Relaxed structures: I41/amd Sn(100) on Im-3m Cs(110)

6 cells of Sn(100) on 4 of Cs(110), with [001] along [001]; the film is strained by −0.5% and −3.3% in the plane and +1.4% along its normal. The learned potential PET-MAD placed the film on the substrate, for up to three pairs of terminations. DFT then relaxed up to 6 Å on each side of the interface, with the rest of the substrate held and the rest of the film rigid, and the same atoms of each slab alone.

The interface (Cs12Sn48), relaxed in r2SCAN+rVV10:
60
Lattice="3.5568 5.0301 0 -14.2272 10.0602 0 0 0 34.56" pbc="T T F"
Cs -7.112 5.029 6.902
Cs -1.777 5.029 6.902
Cs -14.226 10.059 6.902
Cs -8.891 10.059 6.902
Cs -3.557 2.515 11.252
Cs 1.778 2.515 11.252
Cs -10.67 7.545 11.252
Cs -5.335 7.545 11.252
Cs 2.622 5.432 15.672
Cs -7.797 5.758 15.686
Cs -2.615 5.551 15.779
Cs -9.689 10.717 15.78
Sn -12.458 9.233 18.443
Sn -2.901 2.481 18.479
Sn 0.81 2.764 18.468
Sn -5.938 8.318 18.46
Sn -2.238 8.598 18.467
Sn -6.914 11.893 18.502
Sn -1.129 5.021 19.128
Sn -4.009 6.059 19.141
Sn -8.722 9.375 19.119
Sn -10.653 11.75 19.147
Sn 2.594 5.29 19.222
Sn -7.725 5.786 19.23
Sn 0.351 2.114 21.524
Sn -2.498 3.086 21.484
Sn -2.636 7.984 21.476
Sn -5.483 8.958 21.518
Sn -12.014 9.81 21.457
Sn -7.344 11.322 21.503
Sn -4.404 5.387 21.941
Sn -0.735 5.682 21.936
Sn -9.204 8.8 21.932
Sn -10.151 12.348 21.944
Sn 2.071 4.554 21.963
Sn -7.207 6.527 21.969
Sn -2.939 2.488 24.777
Sn 0.772 2.708 24.78
Sn -1.16 5.003 24.777
Sn 2.55 5.223 24.78
Sn -7.681 5.841 24.777
Sn -3.97 6.061 24.78
Sn -5.903 8.356 24.777
Sn -2.192 8.576 24.78
Sn -12.424 9.194 24.777
Sn -8.713 9.415 24.78
Sn -10.645 11.709 24.777
Sn -6.934 11.93 24.78
Sn 0.331 2.102 27.7
Sn -2.521 3.097 27.697
Sn 2.11 4.617 27.7
Sn -4.411 5.455 27.7
Sn -0.743 5.612 27.697
Sn -7.264 6.45 27.697
Sn -2.633 7.97 27.7
Sn -9.154 8.809 27.7
Sn -5.485 8.966 27.697
Sn -12.006 9.804 27.697
Sn -7.375 11.324 27.7
Sn -10.228 12.319 27.697

The strained slab of I41/amd Sn(100) alone (Sn48), relaxed in r2SCAN+rVV10:
48
Lattice="3.5568 5.0301 0 -14.2272 10.0602 0 0 0 22.4" pbc="T T F"
Sn -3.035 2.389 6.858
Sn 0.864 2.874 6.895
Sn -1.257 4.904 6.857
Sn 2.642 5.39 6.897
Sn -7.79 5.724 6.867
Sn -3.877 6.226 6.895
Sn -6.012 8.239 6.869
Sn -2.099 8.74 6.891
Sn -12.525 9.091 6.861
Sn -8.619 9.585 6.895
Sn -10.747 11.607 6.86
Sn -6.841 12.1 6.895
Sn 0.281 2.045 9.717
Sn -2.486 3.161 9.702
Sn 2.059 4.56 9.719
Sn -4.458 5.398 9.718
Sn -0.707 5.676 9.701
Sn -7.219 6.526 9.702
Sn -2.68 7.914 9.716
Sn -9.205 8.751 9.717
Sn -5.441 9.041 9.703
Sn -11.969 9.872 9.702
Sn -7.427 11.266 9.717
Sn -10.191 12.387 9.701
Sn -2.942 2.495 12.673
Sn 0.769 2.715 12.677
Sn -1.164 5.01 12.673
Sn 2.547 5.23 12.677
Sn -7.685 5.848 12.673
Sn -3.974 6.069 12.677
Sn -5.906 8.363 12.673
Sn -2.195 8.584 12.677
Sn -12.427 9.202 12.673
Sn -8.716 9.422 12.677
Sn -10.649 11.717 12.673
Sn -6.938 11.937 12.677
Sn 0.328 2.11 15.597
Sn -2.525 3.105 15.593
Sn 2.106 4.625 15.597
Sn -4.415 5.463 15.597
Sn -0.746 5.62 15.593
Sn -7.267 6.458 15.593
Sn -2.636 7.978 15.597
Sn -9.157 8.816 15.597
Sn -5.489 8.973 15.593
Sn -12.009 9.811 15.593
Sn -7.379 11.331 15.597
Sn -10.231 12.326 15.593
